Relaxed structures from a DFT study of an N vacancy near the interface of Al2O3 on GaN(0001)

They can include metastable forms and reference structures, such as a clean host or a free molecule. Learned potentials proposed many of the starting structures, and made any amorphous part.

A reaction's end (Al52Ga75H6N74O79, charge +1), relaxed in r2SCAN:
286
Lattice="11.4785 0 0 -0.4415 11.47 0 -0.3313 -0.3754 23.6772" pbc="T T T"
N 7.853 5.507 0.041
N 0.782 10.125 0.006
N 8.736 2.471 0.111
N 2.519 4.021 0.088
N 10.949 4.804 0.124
N 6.945 8.565 0.148
N 6.53 0.18 0.233
N 0.329 1.713 0.186
N 4.738 6.275 0.176
N 3.891 9.373 0.189
N 1.669 7.082 0.251
N 10.012 7.845 0.263
N 9.143 10.904 0.275
Ga 5.153 1.494 0.668
Ga 2.153 2.205 0.696
Ga 7.348 3.748 0.669
Ga 2.533 10.64 0.729
Ga 8.29 0.746 0.843
Ga 10.467 3.029 0.766
Ga 4.31 4.474 0.751
Ga 1.217 5.256 0.791
Ga 9.566 6.018 0.79
Ga 6.55 6.76 0.766
Ga 3.475 7.585 0.805
Ga 0.303 8.399 0.752
Ga 5.655 9.838 0.823
Ga 10.951 11.365 0.776
Ga 8.664 9.102 0.866
N 5.181 1.448 2.663
N 2.11 2.216 2.672
N 10.505 3.003 2.727
N 7.397 3.739 2.675
N 4.309 4.493 2.719
N 9.615 6.03 2.749
N 6.524 6.794 2.731
N 0.287 8.406 2.673
N 2.532 10.628 2.703
N 10.936 11.411 2.723
N 8.278 0.708 2.774
N 1.234 5.302 2.768
N 3.412 7.563 2.774
N 8.696 9.114 2.793
N 5.627 9.858 2.767
Ga 1.597 7.133 3.228
Ga 3.432 0.941 3.335
Ga 5.647 3.215 3.331
Ga 6.501 0.19 3.362
Ga 0.35 1.721 3.353
Ga 8.729 2.498 3.365
Ga 2.558 3.982 3.36
Ga 10.947 4.774 3.392
Ga 7.843 5.504 3.353
Ga 4.764 6.268 3.353
Ga 10.026 7.829 3.352
Ga 6.941 8.575 3.398
Ga 3.852 9.36 3.372
Ga 0.775 10.155 3.366
Ga 9.168 10.902 3.384
H 1.197 7.548 4.844
N 6.518 0.162 5.314
N 3.445 0.891 5.299
N 0.356 1.709 5.316
N 8.764 2.474 5.325
N 5.671 3.2 5.295
N 2.59 3.903 5.318
N 7.894 5.501 5.309
N 4.832 6.243 5.307
N 10.019 7.821 5.313
N 6.955 8.579 5.344
N 3.834 9.284 5.334
N 0.769 10.16 5.319
N 9.182 10.887 5.336
N 11.017 4.787 5.357
Ga 4.351 4.461 5.937
H 2.265 6.443 5.906
Ga 0.228 8.442 5.947
Ga 11.371 -0.049 5.993
Ga 8.289 0.683 5.96
Ga 5.198 1.429 5.953
Ga 2.129 2.138 5.982
Ga 10.523 2.97 5.989
Ga 7.427 3.729 5.957
Ga 9.642 6.027 5.975
Ga 6.59 6.775 5.956
Ga 8.715 9.11 5.972
Ga 5.631 9.858 5.965
Ga 2.544 10.601 5.982
Ga 1.296 5.079 6.102
Ga 3.606 7.506 6.051
N -0.062 -0.11 7.944
N 8.304 0.658 7.91
N 5.187 1.435 7.898
N 2.113 2.175 7.941
N 10.533 2.939 7.945
N 7.432 3.728 7.905
N 4.329 4.494 7.878
N 9.629 6.006 7.918
N 6.564 6.798 7.897
N 0.381 8.28 7.872
N 8.781 9.079 7.918
N 5.644 9.868 7.907
N 2.548 10.608 7.923
N 1.23 5.21 8.027
N 3.469 7.562 7.955
Ga 5.656 3.214 8.514
Ga 4.808 6.266 8.527
Ga 6.993 8.603 8.525
Ga 6.527 0.191 8.562
Ga 3.439 0.911 8.596
Ga 0.363 1.654 8.644
Ga 8.75 2.436 8.55
Ga 2.608 3.935 8.589
Ga 10.902 4.726 8.617
Ga 7.863 5.513 8.57
Ga 1.702 7.028 8.579
Ga 10.081 7.772 8.579
Ga 3.884 9.364 8.57
Ga 0.807 10.068 8.607
Ga 9.204 10.87 8.582
N 5.649 3.241 10.435
N 4.801 6.303 10.434
N 6.503 0.236 10.504
N 3.413 0.91 10.545
N 8.755 2.438 10.484
N 2.622 3.956 10.533
N 7.832 5.522 10.525
N 10.09 7.744 10.527
N 7.003 8.653 10.451
N 3.869 9.366 10.497
N 9.231 10.875 10.521
N 0.361 1.623 10.633
N 10.886 4.73 10.575
N 1.71 7.017 10.553
N 0.813 10.001 10.565
Ga 1.24 5.202 11.015
Ga 7.409 3.707 11.059
Ga 4.399 4.539 11.095
Ga 6.53 6.857 11.088
Ga 3.504 7.574 11.096
Ga 8.79 9.099 11.092
Ga 5.651 9.913 11.076
Ga 8.294 0.655 11.186
Ga 5.165 1.507 11.175
Ga 2.139 2.193 11.23
Ga 10.486 2.911 11.161
Ga 2.548 10.599 11.218
Ga 9.549 6.013 11.288
Ga 0.354 8.225 11.26
Ga -0.499 11.257 11.298
H 8.33 0.591 12.717
O 1.116 5.029 12.844
O 6.593 7.387 12.843
O 4.807 1.931 12.941
O 7.328 3.363 12.878
O 4.792 4.777 12.927
O 3.887 7.501 12.895
O 9.089 8.957 12.917
O 5.345 9.997 12.885
O 1.838 2.45 13.06
O 10.401 2.999 13.089
O 9.042 6.132 13.135
O -0.236 10.705 13.089
O 2.562 10.835 13.094
O 0.237 7.85 13.159
Al 8.15 7.677 13.674
Al 5.611 3.303 13.751
Al 0.511 3.595 13.802
Al 5.301 8.383 13.817
Al 8.733 2.902 13.896
Al 4.036 6.062 13.928
Al 0.849 6.38 13.945
Al 4.173 10.899 13.943
Al 10.577 9.203 14.075
Al 1.138 11.143 14.31
Al 2.837 2.405 14.548
O 8.656 1.33 14.754
O -0.284 5.234 14.827
O 2.435 6.198 14.768
Al 9.345 5.737 14.916
O 6.97 8.627 14.857
O 5.537 0.475 15.015
O 4.119 3.6 14.994
O 4.251 9.423 14.975
O 5.089 6.861 15.067
O 9.654 7.626 15.1
O 3.044 0.744 15.221
O 0.418 0.786 15.177
O 6.657 2.981 15.229
O 8.983 4.019 15.191
O 0.712 9.626 15.23
O 9.442 10.246 15.215
Al 10.144 0.502 15.375
O 1.355 3.153 15.373
Al 7.026 1.177 15.597
O 7.535 5.948 15.649
Al 7.959 9.648 15.949
Al 6.506 7.323 16.132
Al 7.463 4.228 16.29
Al 4.502 0.846 16.503
Al 2.422 6.5 16.515
Al 0.619 1.978 16.641
Al -0.157 5.069 16.634
O 7.257 11.103 16.567
Al 4.342 3.971 16.724
Al 4.07 9.167 16.665
O 10.325 1.441 16.849
O 0.745 6.505 16.898
O 2.587 8.225 16.853
Al 0.976 9.108 16.891
O 9.732 5.831 16.964
Al 9.622 7.615 17.02
O 7.971 8.276 17.085
O 6.144 1.45 17.21
O 3.809 2.376 17.273
O 5.919 4.537 17.362
O 3.226 5.218 17.419
O 5.328 8.063 17.352
O 10.766 8.909 17.434
O -0.022 3.56 17.516
O 3.974 10.761 17.463
O 8.499 3.829 17.776
Al 9.561 2.471 18.029
Al 7.143 0.382 18.086
O 1.512 1.407 18.122
O 1.553 9.869 18.473
Al 9.053 5.369 18.699
O 8.488 1.205 18.765
Al 3.28 2.327 18.956
O 9.69 7.231 19.008
Al 5.062 7.686 19.063
Al 10.258 9.315 19.113
Al 1.524 -0.011 19.206
Al 5.882 4.646 19.187
O 5.899 10.811 19.257
O -0.639 11.03 19.306
Al 0.302 3.479 19.393
O 2.124 3.687 19.356
Al 2.921 5.329 19.375
O 4.64 6.02 19.426
O 3.741 8.824 19.432
O 8.67 10.134 19.356
Al 4.086 10.666 19.36
O 10.56 2.206 19.51
O 10.697 4.968 19.463
O 1.667 6.653 19.46
O 3.393 0.618 19.606
Al 1.938 8.457 19.647
Al 9.855 0.513 19.68
O 4.795 3.284 19.666
O 7.522 5.213 19.705
Al -0.2 6.678 19.816
O 6.485 8.106 19.94
Al 7.101 9.698 19.865
O 0.107 8.518 20.076
O 1.572 -0.26 21.13
O 6.722 2.097 21.349
O 0.528 3.631 21.322
O 3.03 5.15 21.309
O 3.971 10.634 21.332
O 9.314 0.642 21.413
Al 5.227 2.951 21.544
O 5.791 4.779 21.543
O 2.026 8.664 21.47
O 3.398 2.301 21.563
O 8.953 3.87 21.585
Al 7.587 5.137 21.641
O 10.777 6.335 21.559
O 7.226 9.768 21.638
Al 3.159 0.472 21.667
O 7.997 6.925 21.719
O 4.814 7.65 21.749
O 10.009 9.274 21.728
Al 0.462 9.612 21.739
Al 8.34 2.144 21.894
Al 2.226 3.654 21.867
Al 10.598 4.535 21.908
Al 6.613 8.079 21.882
Al 4.466 5.905 21.982
Al 3.652 9.014 22.004
Al 9.603 7.537 22.113
Al 8.75 10.49 22.132
H -0.023 1.325 22.841
H 6.232 -0.228 22.888
H 1.353 6.715 22.906
N 3.085 0.524 23.651
N 5.254 2.874 23.656

A reaction's end (Al52Ga75H6N74O79, charge +1), relaxed in r2SCAN:
286
Lattice="11.4785 0 0 -0.4415 11.47 0 -0.3313 -0.3754 23.6772" pbc="T T T"
N 7.859 5.497 0.036
N 0.795 10.103 0.023
N 8.734 2.458 0.106
N 2.532 3.996 0.053
N 10.93 4.779 0.076
N 4.761 6.26 0.142
N 6.541 0.181 0.23
N 0.334 1.69 0.187
N 6.964 8.557 0.15
N 3.916 9.39 0.157
N 1.685 7.066 0.25
N 10.035 7.833 0.28
N 9.155 10.89 0.286
Ga 5.16 1.49 0.669
Ga 2.158 2.192 0.687
Ga 7.351 3.739 0.668
Ga 4.31 4.472 0.737
Ga 1.201 5.205 0.71
Ga 3.525 7.597 0.733
Ga 2.549 10.635 0.728
Ga 8.301 0.735 0.848
Ga 10.467 3.008 0.752
Ga 9.573 6.001 0.784
Ga 6.561 6.752 0.761
Ga 0.318 8.386 0.773
Ga 5.677 9.839 0.816
Ga 10.964 11.344 0.794
Ga 8.682 9.087 0.883
N 5.184 1.45 2.664
N 2.107 2.202 2.667
N 10.5 2.969 2.713
N 7.391 3.732 2.675
N 4.294 4.505 2.713
N 1.195 5.234 2.664
N 9.611 6.015 2.742
N 6.534 6.795 2.728
N 3.471 7.599 2.681
N 0.347 8.341 2.743
N 2.543 10.628 2.7
N 10.961 11.367 2.74
N 8.292 0.692 2.777
N 8.735 9.087 2.809
N 5.657 9.862 2.759
Ga 1.684 7.041 2.975
Ga 3.433 0.943 3.339
Ga 5.634 3.224 3.33
Ga 2.533 3.965 3.346
Ga 4.776 6.29 3.346
Ga 6.511 0.195 3.365
Ga 0.349 1.693 3.357
Ga 8.722 2.486 3.366
Ga 10.926 4.744 3.371
Ga 7.838 5.499 3.356
Ga 10.056 7.792 3.397
Ga 6.965 8.575 3.405
Ga 3.878 9.378 3.356
Ga 0.808 10.118 3.409
Ga 9.184 10.883 3.398
H 2.787 5.956 4.255
H 2.334 6.39 4.709
N 6.518 0.188 5.315
N 3.421 0.943 5.301
N 0.347 1.674 5.318
N 8.736 2.471 5.324
N 5.629 3.24 5.294
N 2.504 4 5.334
N 10.938 4.746 5.334
N 7.844 5.52 5.31
N 4.74 6.326 5.325
N 10.112 7.792 5.343
N 6.987 8.59 5.349
N 3.87 9.365 5.315
N 0.801 10.059 5.349
N 9.193 10.875 5.345
Ga 4.304 4.51 5.939
Ga 8.295 0.677 5.964
Ga 5.186 1.454 5.952
Ga 2.095 2.192 5.988
Ga 10.502 2.938 5.986
Ga 7.402 3.739 5.956
Ga 9.605 6.024 5.974
Ga 6.538 6.805 5.962
Ga 3.475 7.633 6.046
Ga 0.451 8.22 5.999
Ga 8.78 9.084 5.98
Ga 5.659 9.878 5.965
Ga 2.544 10.637 5.982
Ga -0.52 11.355 5.999
Ga 1.162 5.206 6.096
N 8.299 0.663 7.914
N 5.177 1.449 7.896
N 2.098 2.197 7.943
N 10.522 2.947 7.943
N 7.417 3.737 7.902
N 4.312 4.512 7.877
N 9.61 6.015 7.92
N 6.544 6.812 7.9
N 8.775 9.083 7.925
N 5.637 9.878 7.907
N 2.539 10.627 7.926
N -0.066 -0.103 7.95
N 1.214 5.25 8.018
N 3.433 7.577 7.952
N 0.359 8.302 7.959
Ga 8.737 2.445 8.548
Ga 5.639 3.231 8.511
Ga 4.784 6.289 8.516
Ga 6.987 8.616 8.525
Ga 6.518 0.204 8.561
Ga 3.427 0.93 8.595
Ga 0.351 1.661 8.642
Ga 2.586 3.962 8.575
Ga 10.882 4.736 8.616
Ga 7.845 5.524 8.568
Ga 1.675 7.059 8.623
Ga 10.072 7.782 8.596
Ga 3.874 9.384 8.572
Ga 0.796 10.078 8.623
Ga 9.201 10.874 8.585
N 5.636 3.254 10.432
N 4.787 6.318 10.427
N 6.492 0.248 10.504
N 3.403 0.924 10.545
N 8.743 2.449 10.482
N 2.607 3.97 10.523
N 7.819 5.531 10.525
N 10.076 7.748 10.547
N 6.996 8.664 10.452
N 3.86 9.377 10.499
N 9.223 10.884 10.527
N 0.35 1.633 10.633
N 10.876 4.738 10.574
N 1.704 7.026 10.587
N 0.808 10.016 10.585
Ga 1.228 5.21 11.023
Ga 7.397 3.716 11.057
Ga 4.385 4.553 11.087
Ga 6.519 6.867 11.084
Ga 3.498 7.587 11.107
Ga 8.78 9.108 11.101
Ga 5.645 9.923 11.073
Ga 8.285 0.665 11.183
Ga 5.153 1.52 11.175
Ga 2.128 2.207 11.223
Ga 10.476 2.919 11.158
Ga 2.541 10.614 11.223
Ga 9.536 6.019 11.291
Ga 0.342 8.238 11.271
Ga -0.507 11.268 11.307
H 8.317 0.607 12.716
O 1.106 5.031 12.849
O 6.593 7.388 12.842
O 4.795 1.945 12.942
O 7.32 3.37 12.878
O 4.784 4.785 12.921
O 3.89 7.508 12.902
O 9.082 8.967 12.928
O 5.349 9.996 12.885
O 1.831 2.455 13.056
O 10.393 3.003 13.088
O 9.035 6.133 13.14
O -0.242 10.716 13.1
O 2.564 10.843 13.101
O 0.229 7.859 13.173
Al 5.606 3.313 13.748
Al 8.15 7.678 13.674
Al 0.503 3.596 13.8
Al 5.305 8.381 13.817
Al 8.726 2.904 13.893
Al 4.033 6.065 13.93
Al 0.842 6.384 13.948
Al 4.177 10.89 13.939
Al 10.576 9.212 14.079
Al 1.136 11.154 14.316
Al 2.835 2.413 14.541
O 8.648 1.331 14.753
O -0.292 5.237 14.828
O 2.431 6.202 14.768
Al 9.34 5.735 14.918
O 6.97 8.623 14.862
O 5.527 0.476 15.011
O 4.113 3.612 14.994
O 4.255 9.42 14.975
O 5.088 6.856 15.072
O 9.649 7.624 15.107
O 0.412 0.794 15.18
O 3.032 0.758 15.231
O 6.648 2.983 15.229
O 8.978 4.017 15.192
O 0.715 9.636 15.236
O 9.444 10.249 15.226
Al 10.14 0.507 15.374
O 1.35 3.16 15.37
Al 7.018 1.177 15.592
O 7.535 5.945 15.658
Al 7.961 9.645 15.951
Al 6.506 7.32 16.135
Al 7.46 4.225 16.292
Al 4.492 0.847 16.498
Al 2.423 6.5 16.514
Al 0.617 1.984 16.64
Al -0.153 5.068 16.629
O 7.249 11.099 16.561
Al 4.342 3.973 16.724
Al 4.073 9.163 16.663
O 10.318 1.454 16.846
O 0.746 6.505 16.898
O 2.589 8.223 16.856
Al 0.979 9.108 16.892
O 9.736 5.825 16.973
Al 9.623 7.611 17.021
O 7.973 8.275 17.092
O 6.139 1.447 17.208
O 3.807 2.378 17.274
O 5.917 4.536 17.366
O 3.227 5.222 17.424
O 5.329 8.06 17.356
O 10.77 8.903 17.438
O -0.008 3.569 17.522
O 3.974 10.758 17.459
O 8.494 3.824 17.781
Al 9.542 2.459 18.036
Al 7.136 0.374 18.079
O 1.5 1.411 18.127
O 1.556 9.865 18.476
Al 9.057 5.363 18.7
O 8.482 1.189 18.768
Al 3.295 2.325 18.961
O 9.699 7.223 19.012
Al 5.071 7.683 19.068
Al 10.267 9.31 19.114
Al 1.527 -0.012 19.205
Al 5.889 4.641 19.191
O 5.901 10.797 19.251
O -0.633 11.026 19.31
Al 0.308 3.459 19.382
O 2.134 3.68 19.364
Al 2.921 5.328 19.369
O 4.645 6.017 19.438
O 3.746 8.818 19.44
O 8.679 10.126 19.361
Al 4.088 10.664 19.352
O 10.553 2.197 19.506
O 10.689 4.95 19.496
O 1.666 6.648 19.458
O 3.389 0.611 19.594
Al 1.939 8.453 19.646
Al 9.856 0.502 19.681
O 4.807 3.272 19.662
O 7.526 5.22 19.702
Al -0.197 6.673 19.82
O 6.499 8.099 19.941
Al 7.108 9.694 19.866
O 0.111 8.515 20.082
O 1.578 -0.269 21.136
O 6.716 2.058 21.347
O 0.531 3.605 21.31
O 3.035 5.144 21.299
O 3.983 10.64 21.316
O 9.321 0.631 21.417
O 3.412 2.286 21.547
Al 5.236 2.932 21.539
O 5.805 4.758 21.526
O 2.037 8.657 21.47
O 8.937 3.849 21.564
Al 7.594 5.13 21.637
O 10.79 6.33 21.565
O 7.235 9.763 21.639
Al 3.166 0.464 21.666
O 8.014 6.918 21.726
O 4.831 7.645 21.743
O 10.021 9.267 21.743
Al 0.47 9.601 21.744
Al 2.236 3.636 21.833
Al 8.334 2.126 21.89
Al 10.588 4.516 21.855
Al 4.484 5.893 21.948
Al 6.63 8.073 21.883
Al 3.671 9.018 21.975
Al 9.62 7.53 22.126
Al 8.759 10.48 22.142
H -0.019 1.291 22.842
H 6.245 -0.218 22.886
H 1.34 6.727 22.905
N 3.094 0.516 23.647
N 5.258 2.869 23.653

A reaction's end (Al52Ga75H6N74O79, charge +1), relaxed in r2SCAN:
286
Lattice="11.4785 0 0 -0.4415 11.47 0 -0.3313 -0.3754 23.6772" pbc="T T T"
N 7.86 5.49 0.033
N 0.79 10.102 0.019
N 8.739 2.454 0.107
N 2.532 3.993 0.063
N 10.942 4.781 0.096
N 4.765 6.248 0.134
N 6.959 8.552 0.148
N 6.541 0.173 0.231
N 0.336 1.691 0.191
N 3.911 9.376 0.167
N 1.684 7.061 0.251
N 10.022 7.829 0.266
N 9.153 10.888 0.283
Ga 5.159 1.48 0.67
Ga 2.161 2.187 0.697
Ga 7.354 3.732 0.667
Ga 4.317 4.461 0.733
Ga 1.214 5.207 0.734
Ga 3.526 7.576 0.736
Ga 2.544 10.624 0.734
Ga 8.3 0.733 0.848
Ga 10.47 3.008 0.76
Ga 9.572 5.999 0.784
Ga 6.562 6.744 0.757
Ga 0.305 8.38 0.757
Ga 5.674 9.832 0.815
Ga 10.96 11.344 0.79
Ga 8.677 9.085 0.876
N 5.182 1.435 2.665
N 2.113 2.204 2.674
N 10.507 2.979 2.719
N 7.396 3.725 2.672
N 4.308 4.486 2.703
N 1.224 5.242 2.712
N 9.613 6.012 2.742
N 6.535 6.784 2.725
N 3.479 7.552 2.686
N 0.317 8.337 2.704
N 2.536 10.609 2.711
N 10.951 11.377 2.739
N 8.289 0.694 2.778
N 8.723 9.091 2.805
N 5.654 9.854 2.759
Ga 1.678 7.045 2.991
Ga 3.43 0.932 3.344
Ga 5.642 3.208 3.328
Ga 4.776 6.257 3.339
Ga 6.51 0.188 3.368
Ga 0.354 1.702 3.359
Ga 8.73 2.486 3.371
Ga 2.561 3.971 3.365
Ga 10.933 4.751 3.393
Ga 7.84 5.492 3.353
Ga 10.044 7.795 3.375
Ga 6.958 8.565 3.401
Ga 3.888 9.355 3.362
Ga 0.778 10.116 3.395
Ga 9.175 10.886 3.398
H 2.064 8.583 4.289
H 1.892 7.967 4.724
N 6.518 0.18 5.318
N 3.413 0.932 5.306
N 0.351 1.693 5.317
N 8.754 2.479 5.327
N 5.642 3.22 5.291
N 2.528 4.02 5.32
N 10.975 4.777 5.342
N 7.851 5.512 5.308
N 4.758 6.282 5.301
N 10.062 7.799 5.333
N 6.97 8.583 5.346
N 3.875 9.328 5.339
N 9.184 10.882 5.347
N 0.763 10.077 5.364
Ga 4.314 4.487 5.932
Ga 11.382 -0.074 6.008
Ga 8.292 0.69 5.967
Ga 5.183 1.443 5.953
Ga 2.098 2.221 5.98
Ga 10.528 2.98 5.986
Ga 7.407 3.732 5.955
Ga 1.26 5.399 5.994
Ga 9.611 6.012 5.974
Ga 6.548 6.792 5.957
Ga 3.516 7.544 6.047
Ga 8.737 9.101 5.983
Ga 5.649 9.873 5.974
Ga 2.54 10.625 5.99
Ga 0.261 8.337 6.091
N 8.296 0.671 7.916
N 5.175 1.449 7.896
N 2.098 2.206 7.936
N 10.524 2.958 7.942
N 7.416 3.739 7.901
N 4.316 4.512 7.872
N 9.608 6.023 7.92
N 6.542 6.813 7.897
N 8.768 9.09 7.928
N 5.636 9.882 7.914
N 2.532 10.629 7.932
N -0.073 -0.091 7.958
N 1.221 5.272 7.976
N 3.433 7.574 7.95
N 0.341 8.317 7.997
Ga 8.742 2.454 8.546
Ga 5.637 3.231 8.511
Ga 4.785 6.283 8.521
Ga 6.979 8.616 8.53
Ga 6.516 0.208 8.565
Ga 3.424 0.939 8.592
Ga 0.351 1.677 8.641
Ga 2.572 3.982 8.551
Ga 10.908 4.752 8.589
Ga 7.845 5.523 8.567
Ga 1.676 7.051 8.62
Ga 10.045 7.78 8.623
Ga 3.87 9.382 8.569
Ga 0.793 10.104 8.646
Ga 9.194 10.883 8.592
N 5.634 3.256 10.432
N 4.786 6.321 10.429
N 6.49 0.252 10.508
N 3.4 0.929 10.543
N 8.743 2.454 10.481
N 2.603 3.978 10.51
N 7.817 5.534 10.524
N 6.992 8.665 10.456
N 3.856 9.38 10.497
N 9.219 10.888 10.534
N 0.348 1.64 10.632
N 10.878 4.748 10.56
N 1.7 7.035 10.586
N 10.068 7.754 10.562
N 0.804 10.025 10.596
Ga 1.226 5.216 11.018
Ga 7.394 3.719 11.057
Ga 4.379 4.554 11.083
Ga 6.518 6.868 11.088
Ga 3.495 7.591 11.107
Ga 8.772 9.115 11.112
Ga 5.64 9.926 11.074
Ga 8.282 0.674 11.186
Ga 5.149 1.524 11.176
Ga 2.126 2.217 11.216
Ga 10.476 2.932 11.15
Ga 2.541 10.62 11.225
Ga 9.536 6.017 11.292
Ga 0.339 8.244 11.277
Ga -0.512 11.279 11.314
H 8.315 0.617 12.718
O 1.104 5.035 12.845
O 6.592 7.388 12.846
O 4.791 1.948 12.944
O 7.319 3.372 12.878
O 4.78 4.785 12.918
O 3.887 7.508 12.902
O 9.077 8.971 12.936
O 5.346 9.995 12.886
O 1.833 2.46 13.052
O 10.393 3.008 13.083
O 9.035 6.133 13.141
O -0.246 10.718 13.103
O 2.563 10.843 13.102
O 0.227 7.862 13.176
Al 5.605 3.316 13.748
Al 8.148 7.677 13.679
Al 0.505 3.597 13.798
Al 5.303 8.38 13.819
Al 8.727 2.904 13.891
Al 4.03 6.064 13.93
Al 0.84 6.385 13.947
Al 4.175 10.89 13.941
Al 10.573 9.213 14.084
Al 1.136 11.155 14.318
Al 2.838 2.415 14.537
O 8.649 1.333 14.754
O -0.292 5.238 14.829
O 2.428 6.202 14.769
Al 9.34 5.734 14.919
O 6.967 8.623 14.865
O 5.528 0.476 15.011
O 4.113 3.617 14.994
O 4.253 9.419 14.976
O 5.086 6.855 15.072
O 9.646 7.624 15.109
O 0.411 0.796 15.178
O 3.033 0.759 15.228
O 6.646 2.983 15.23
O 8.977 4.016 15.191
O 0.714 9.638 15.239
O 9.443 10.248 15.23
Al 10.139 0.507 15.376
O 1.352 3.16 15.368
Al 7.018 1.178 15.593
O 7.533 5.945 15.658
Al 7.958 9.645 15.954
Al 6.503 7.318 16.136
Al 7.459 4.224 16.292
Al 4.493 0.846 16.498
Al 2.421 6.498 16.515
Al 0.619 1.982 16.638
Al -0.155 5.065 16.63
O 7.248 11.099 16.563
Al 4.343 3.973 16.724
Al 4.07 9.161 16.665
O 10.32 1.446 16.849
O 0.746 6.499 16.905
O 2.586 8.222 16.856
Al 0.977 9.109 16.893
O 9.734 5.825 16.971
Al 9.62 7.61 17.023
O 7.971 8.274 17.094
O 6.138 1.447 17.209
O 3.807 2.378 17.271
O 5.918 4.535 17.369
O 3.229 5.221 17.425
O 5.325 8.057 17.356
O 10.769 8.9 17.438
O -0.012 3.563 17.519
O 3.972 10.758 17.459
O 8.496 3.821 17.778
Al 9.546 2.458 18.034
Al 7.136 0.375 18.081
O 1.505 1.407 18.124
O 1.556 9.864 18.478
Al 9.057 5.36 18.699
O 8.482 1.19 18.769
Al 3.288 2.32 18.955
O 9.697 7.223 19.014
Al 5.068 7.679 19.068
Al 10.265 9.307 19.115
Al 1.527 -0.014 19.206
Al 5.888 4.635 19.195
O 5.899 10.798 19.252
O -0.634 11.023 19.309
Al 0.306 3.461 19.384
O 2.131 3.677 19.361
Al 2.92 5.323 19.37
O 4.644 6.013 19.443
O 3.744 8.817 19.438
O 8.677 10.125 19.36
Al 4.086 10.661 19.354
O 10.555 2.196 19.507
O 10.694 4.952 19.483
O 1.668 6.646 19.461
O 3.389 0.609 19.598
Al 1.939 8.45 19.647
Al 9.856 0.5 19.68
O 4.802 3.266 19.663
O 7.529 5.211 19.702
Al -0.196 6.669 19.817
O 6.495 8.097 19.939
Al 7.106 9.692 19.864
O 0.111 8.511 20.08
O 1.576 -0.271 21.136
O 6.724 2.061 21.344
O 0.532 3.607 21.313
O 3.033 5.137 21.3
O 3.98 10.634 21.322
O 9.323 0.628 21.416
Al 5.237 2.925 21.539
O 5.807 4.752 21.521
O 2.034 8.655 21.471
O 3.41 2.281 21.555
O 8.947 3.849 21.572
Al 7.596 5.124 21.636
O 10.788 6.325 21.562
O 7.233 9.759 21.638
Al 3.163 0.459 21.67
O 8.007 6.913 21.719
O 4.827 7.642 21.742
O 10.018 9.263 21.737
Al 0.468 9.599 21.743
Al 2.235 3.633 21.842
Al 8.341 2.124 21.891
Al 10.595 4.516 21.874
Al 4.485 5.888 21.942
Al 6.625 8.069 21.88
Al 3.666 9.012 21.983
Al 9.612 7.525 22.115
Al 8.757 10.477 22.138
H -0.016 1.295 22.846
H 6.246 -0.228 22.886
H 1.343 6.706 22.906
N 5.262 2.856 23.649
N 3.091 0.507 23.653
